Relaxed surfaces of CoNiMnGe (P4/nmm)

Miller indices refer to the conventional cell with roughly a = 4.1 Å, c = 5.8 Å. A slab's termination, or an adsorbate's site, needn't be the most stable one. Unless it was free, the lattice is the bulk crystal's, which may come from another functional.

A (112) slab (10 Co, 10 Ge, 10 Mn and 10 Ni atoms, net moment 48.4 μB), relaxed in RPBE:
40
Lattice="5.9109 0 0 0 8.2004 0 0 0 22.491" pbc="T T F"
Mn 1.478 8.015 6.99
Ge 4.433 8.033 7.028
Mn 1.478 3.979 7.077
Ge 4.433 3.976 7.118
Ni 3.067 1.899 7.276
Ni 5.799 1.899 7.276
Co 3.064 6.007 7.304
Co 5.803 6.007 7.304
Ge 1.478 1.881 9.149
Ge 1.478 5.956 9.136
Co 2.957 3.916 9.225
Co 5.909 3.916 9.225
Ni 0.008 8.029 9.189
Ni 2.948 8.029 9.189
Mn 4.433 1.876 9.278
Mn 4.433 5.954 9.269
Co 0.03 1.809 11.245
Co 2.926 1.809 11.245
Mn 1.478 3.837 11.245
Ge 4.433 3.858 11.25
Ni 0.064 5.91 11.245
Ni 2.892 5.91 11.245
Mn 1.478 7.983 11.246
Ge 4.433 7.961 11.241
Mn 4.433 1.742 13.213
Mn 4.433 5.865 13.222
Ge 1.478 1.738 13.342
Ni 0.008 3.791 13.302
Ni 2.948 3.791 13.302
Co 2.957 7.904 13.266
Co 5.909 7.904 13.266
Ge 1.478 5.863 13.355
Ni 3.067 1.72 15.215
Ni 5.799 1.72 15.215
Co 3.064 5.812 15.187
Co 5.803 5.812 15.187
Mn 1.478 7.84 15.414
Ge 4.433 7.844 15.373
Mn 1.478 3.804 15.501
Ge 4.433 3.786 15.463

A (112) slab with C added as an adsorbate (1 C, 20 Co, 20 Ge, 20 Mn and 20 Ni atoms, net moment 95.8 μB), relaxed in RPBE with the first 48 atoms held:
81
Lattice="5.9109 8.2004 0 -5.9109 8.2004 0 0 0 22.491" pbc="T T F"
Mn -4.433 8.015 5.74
Mn 1.478 8.015 5.74
Mn 1.478 3.979 5.827
Ge -1.478 8.033 5.778
Ge 4.433 8.033 5.778
Mn 1.478 12.18 5.827
Ge -1.478 3.976 5.868
Ge -1.478 12.176 5.868
Ni -0.112 1.899 6.026
Ni -2.844 10.099 6.026
Ni -0.112 10.099 6.026
Ni 3.067 10.099 6.026
Co -2.847 6.007 6.054
Co -0.108 6.007 6.054
Co 3.064 6.007 6.054
Co -0.108 14.207 6.054
Ge 1.478 5.956 7.886
Ni -2.963 8.029 7.939
Ni 0.008 8.029 7.939
Ni 2.948 8.029 7.939
Ge -4.433 10.081 7.899
Ge 1.478 10.081 7.899
Ge 1.478 14.156 7.886
Ni 0.008 16.229 7.939
Co -0.002 3.916 7.975
Mn -1.478 5.954 8.019
Mn -1.478 10.077 8.028
Mn 4.433 10.077 8.028
Co -2.954 12.116 7.975
Co -0.002 12.116 7.975
Co 2.957 12.116 7.975
Mn -1.478 14.154 8.019
Co 0.03 1.809 9.995
Mn 1.478 3.837 9.995
Ge -1.478 3.858 10
Ni -3.019 5.91 9.995
Ni 0.064 5.91 9.995
Ni 2.892 5.91 9.995
Mn -4.433 7.983 9.996
Ge -1.478 7.961 9.991
Mn 1.478 7.983 9.996
Ge 4.433 7.961 9.991
Co -2.985 10.01 9.995
Co 0.03 10.01 9.995
Co 2.926 10.01 9.995
Mn 1.478 12.037 9.995
Ge -1.478 12.058 10
Ni 0.064 14.11 9.995
Mn -1.507 5.859 11.977
Co -2.962 7.912 12.007
Mn -1.481 9.942 11.966
Mn 4.436 9.942 11.966
Ni 0.02 11.973 12.044
Ni 2.935 11.973 12.044
Mn -1.448 14.06 11.977
Co 0.007 16.112 12.007
Ni 0.018 3.817 12.094
Ge 1.478 5.859 12.073
Co -0.005 7.873 12.058
Co 2.961 7.873 12.058
Ge 1.478 9.914 12.099
Ge -4.433 9.955 12.091
Ni -2.973 12.018 12.094
Ge 1.478 14.062 12.066
Co -2.93 5.815 13.934
Co -0.026 14.015 13.934
Ni -0.094 1.759 13.973
Ni -0.106 9.889 13.976
Ni 3.062 9.889 13.976
Ni -2.862 9.96 13.973
Co -0.226 5.822 14.062
Co 3.182 5.822 14.062
Ge -1.551 7.86 14.13
Ge 4.506 7.86 14.13
Ge -1.537 3.778 14.199
Mn 1.478 7.847 14.216
Mn -4.433 7.878 14.167
Ge -1.419 11.979 14.199
Mn 1.478 3.804 14.305
Mn 1.478 11.963 14.251
C 1.478 5.842 14.625

A (112) slab with O added as an adsorbate (20 Co, 20 Ge, 20 Mn, 20 Ni and 1 O atoms, net moment 95.9 μB), relaxed in RPBE with the first 48 atoms held:
81
Lattice="5.9109 8.2004 0 -5.9109 8.2004 0 0 0 22.491" pbc="T T F"
Mn -4.433 8.015 5.74
Mn 1.478 8.015 5.74
Mn 1.478 3.979 5.827
Ge -1.478 8.033 5.778
Ge 4.433 8.033 5.778
Mn 1.478 12.18 5.827
Ge -1.478 3.976 5.868
Ge -1.478 12.176 5.868
Ni -0.112 1.899 6.026
Ni -2.844 10.099 6.026
Ni -0.112 10.099 6.026
Ni 3.067 10.099 6.026
Co -2.847 6.007 6.054
Co -0.108 6.007 6.054
Co 3.064 6.007 6.054
Co -0.108 14.207 6.054
Ge 1.478 5.956 7.886
Ni -2.963 8.029 7.939
Ni 0.008 8.029 7.939
Ni 2.948 8.029 7.939
Ge -4.433 10.081 7.899
Ge 1.478 10.081 7.899
Ge 1.478 14.156 7.886
Ni 0.008 16.229 7.939
Co -0.002 3.916 7.975
Mn -1.478 5.954 8.019
Mn -1.478 10.077 8.028
Mn 4.433 10.077 8.028
Co -2.954 12.116 7.975
Co -0.002 12.116 7.975
Co 2.957 12.116 7.975
Mn -1.478 14.154 8.019
Co 0.03 1.809 9.995
Mn 1.478 3.837 9.995
Ge -1.478 3.858 10
Ni -3.019 5.91 9.995
Ni 0.064 5.91 9.995
Ni 2.892 5.91 9.995
Mn -4.433 7.983 9.996
Ge -1.478 7.961 9.991
Mn 1.478 7.983 9.996
Ge 4.433 7.961 9.991
Co -2.985 10.01 9.995
Co 0.03 10.01 9.995
Co 2.926 10.01 9.995
Mn 1.478 12.037 9.995
Ge -1.478 12.058 10
Ni 0.064 14.11 9.995
Mn -1.491 5.859 11.975
Co -2.961 7.91 12.006
Co -0.001 7.882 12.041
Co 2.957 7.882 12.041
Mn -1.481 9.944 11.975
Mn 4.436 9.944 11.975
Ni 0.016 11.977 12.043
Ni 2.94 11.977 12.043
Mn -1.464 14.059 11.975
Co 0.005 16.11 12.006
Ni 0.028 3.811 12.088
Ge 1.478 5.867 12.051
Ge 1.478 9.909 12.101
Ge -4.433 9.955 12.093
Ni -2.983 12.012 12.088
Ge 1.478 14.062 12.079
Co -2.892 5.809 13.923
Co -0.064 14.01 13.923
Ni -0.073 1.764 13.975
Co -0.232 5.821 13.987
Co 3.188 5.821 13.987
Ni -0.088 9.88 13.976
Ni 3.043 9.88 13.976
Ni -2.882 9.964 13.975
Ge -1.543 7.869 14.115
Ge 4.499 7.869 14.115
Ge -1.535 3.763 14.203
Mn -4.433 7.855 14.167
Ge -1.42 11.964 14.203
Mn 1.478 7.733 14.262
Mn 1.478 11.98 14.256
Mn 1.478 3.911 14.372
O 1.477 5.834 15.017

A (112) slab with O added as an adsorbate (20 Co, 20 Ge, 20 Mn, 20 Ni and 1 O atoms, net moment 95.7 μB), relaxed in RPBE with the first 48 atoms held:
81
Lattice="5.9109 8.2004 0 -5.9109 8.2004 0 0 0 22.491" pbc="T T F"
Mn -4.433 8.015 5.74
Mn 1.478 8.015 5.74
Mn 1.478 3.979 5.827
Ge -1.478 8.033 5.778
Ge 4.433 8.033 5.778
Mn 1.478 12.18 5.827
Ge -1.478 3.976 5.868
Ge -1.478 12.176 5.868
Ni -0.112 1.899 6.026
Ni -2.844 10.099 6.026
Ni -0.112 10.099 6.026
Ni 3.067 10.099 6.026
Co -2.847 6.007 6.054
Co -0.108 6.007 6.054
Co 3.064 6.007 6.054
Co -0.108 14.207 6.054
Ge 1.478 5.956 7.886
Ni -2.963 8.029 7.939
Ni 0.008 8.029 7.939
Ni 2.948 8.029 7.939
Ge -4.433 10.081 7.899
Ge 1.478 10.081 7.899
Ge 1.478 14.156 7.886
Ni 0.008 16.229 7.939
Co -0.002 3.916 7.975
Mn -1.478 5.954 8.019
Mn -1.478 10.077 8.028
Mn 4.433 10.077 8.028
Co -2.954 12.116 7.975
Co -0.002 12.116 7.975
Co 2.957 12.116 7.975
Mn -1.478 14.154 8.019
Co 0.03 1.809 9.995
Mn 1.478 3.837 9.995
Ge -1.478 3.858 10
Ni -3.019 5.91 9.995
Ni 0.064 5.91 9.995
Ni 2.892 5.91 9.995
Mn -4.433 7.983 9.996
Ge -1.478 7.961 9.991
Mn 1.478 7.983 9.996
Ge 4.433 7.961 9.991
Co -2.985 10.01 9.995
Co 0.03 10.01 9.995
Co 2.926 10.01 9.995
Mn 1.478 12.037 9.995
Ge -1.478 12.058 10
Ni 0.064 14.11 9.995
Mn -1.472 5.857 11.984
Co -2.948 7.928 12.036
Co 0.01 7.889 12.008
Co 2.945 7.889 12.008
Ge -4.433 9.929 12.02
Mn -1.454 9.947 11.981
Mn 4.409 9.947 11.981
Ni 0.027 12.014 12.039
Ni 2.928 12.014 12.039
Mn -1.483 14.058 11.984
Co -0.008 16.129 12.036
Ni 0.031 3.756 12.091
Ge 1.478 5.831 12.11
Ge 1.478 9.939 12.056
Ni -2.986 11.956 12.091
Ge 1.478 14.113 12.123
Co -0.079 5.759 13.95
Co 3.035 5.759 13.95
Co -2.867 5.856 13.949
Co -0.089 14.056 13.949
Ni -0.272 1.71 14.047
Ni -2.683 9.911 14.047
Ni -0.023 9.916 13.963
Ni 2.978 9.916 13.963
Ge -1.406 7.815 14.116
Ge 4.362 7.815 14.116
Ge -1.553 3.802 14.194
Mn 1.478 7.793 14.171
Ge -1.402 12.002 14.194
Mn -4.433 7.987 14.268
Mn 1.478 12.046 14.264
Mn 1.478 3.646 14.394
O -4.433 9.897 15.024

A (112) slab (20 Co, 20 Ge, 20 Mn and 20 Ni atoms, net moment 96.1 μB), relaxed in RPBE with the first 48 atoms held:
80
Lattice="5.9109 8.2004 0 -5.9109 8.2004 0 0 0 22.491" pbc="T T F"
Mn -4.433 8.015 5.74
Mn 1.478 8.015 5.74
Mn 1.478 3.979 5.827
Ge -1.478 8.033 5.778
Ge 4.433 8.033 5.778
Mn 1.478 12.18 5.827
Ge -1.478 3.976 5.868
Ge -1.478 12.176 5.868
Ni -0.112 1.899 6.026
Ni -2.844 10.099 6.026
Ni -0.112 10.099 6.026
Ni 3.067 10.099 6.026
Co -2.847 6.007 6.054
Co -0.108 6.007 6.054
Co 3.064 6.007 6.054
Co -0.108 14.207 6.054
Ge 1.478 5.956 7.886
Ni -2.963 8.029 7.939
Ni 0.008 8.029 7.939
Ni 2.948 8.029 7.939
Ge -4.433 10.081 7.899
Ge 1.478 10.081 7.899
Ge 1.478 14.156 7.886
Ni 0.008 16.229 7.939
Co -0.002 3.916 7.975
Mn -1.478 5.954 8.019
Mn -1.478 10.077 8.028
Mn 4.433 10.077 8.028
Co -2.954 12.116 7.975
Co -0.002 12.116 7.975
Co 2.957 12.116 7.975
Mn -1.478 14.154 8.019
Co 0.03 1.809 9.995
Mn 1.478 3.837 9.995
Ge -1.478 3.858 10
Ni -3.019 5.91 9.995
Ni 0.064 5.91 9.995
Ni 2.892 5.91 9.995
Mn -4.433 7.983 9.996
Ge -1.478 7.961 9.991
Mn 1.478 7.983 9.996
Ge 4.433 7.961 9.991
Co -2.985 10.01 9.995
Co 0.03 10.01 9.995
Co 2.926 10.01 9.995
Mn 1.478 12.037 9.995
Ge -1.478 12.058 10
Ni 0.064 14.11 9.995
Mn -1.478 5.864 11.974
Co -2.952 7.903 12.015
Co -0.004 7.903 12.015
Co 2.959 7.903 12.015
Mn -1.478 9.942 11.964
Mn 4.433 9.942 11.964
Mn -1.478 14.064 11.974
Co -0.004 16.104 12.015
Ni 0.005 3.79 12.052
Ge 1.478 5.862 12.104
Ge -4.433 9.939 12.093
Ge 1.478 9.938 12.094
Ni -2.961 11.99 12.052
Ni 0.006 11.99 12.052
Ni 2.95 11.99 12.052
Ge 1.478 14.063 12.104
Co -2.851 5.813 13.937
Co -0.105 5.814 13.937
Co 3.06 5.814 13.937
Co -0.104 14.014 13.937
Ni -0.11 1.72 13.967
Ni -2.845 9.921 13.967
Ni -0.111 9.92 13.968
Ni 3.066 9.92 13.968
Ge -1.478 7.842 14.126
Ge 4.433 7.842 14.126
Ge -1.478 3.788 14.213
Mn -4.433 7.841 14.167
Mn 1.478 7.841 14.168
Ge -1.478 11.988 14.213
Mn 1.478 3.803 14.254
Mn 1.478 12.003 14.253
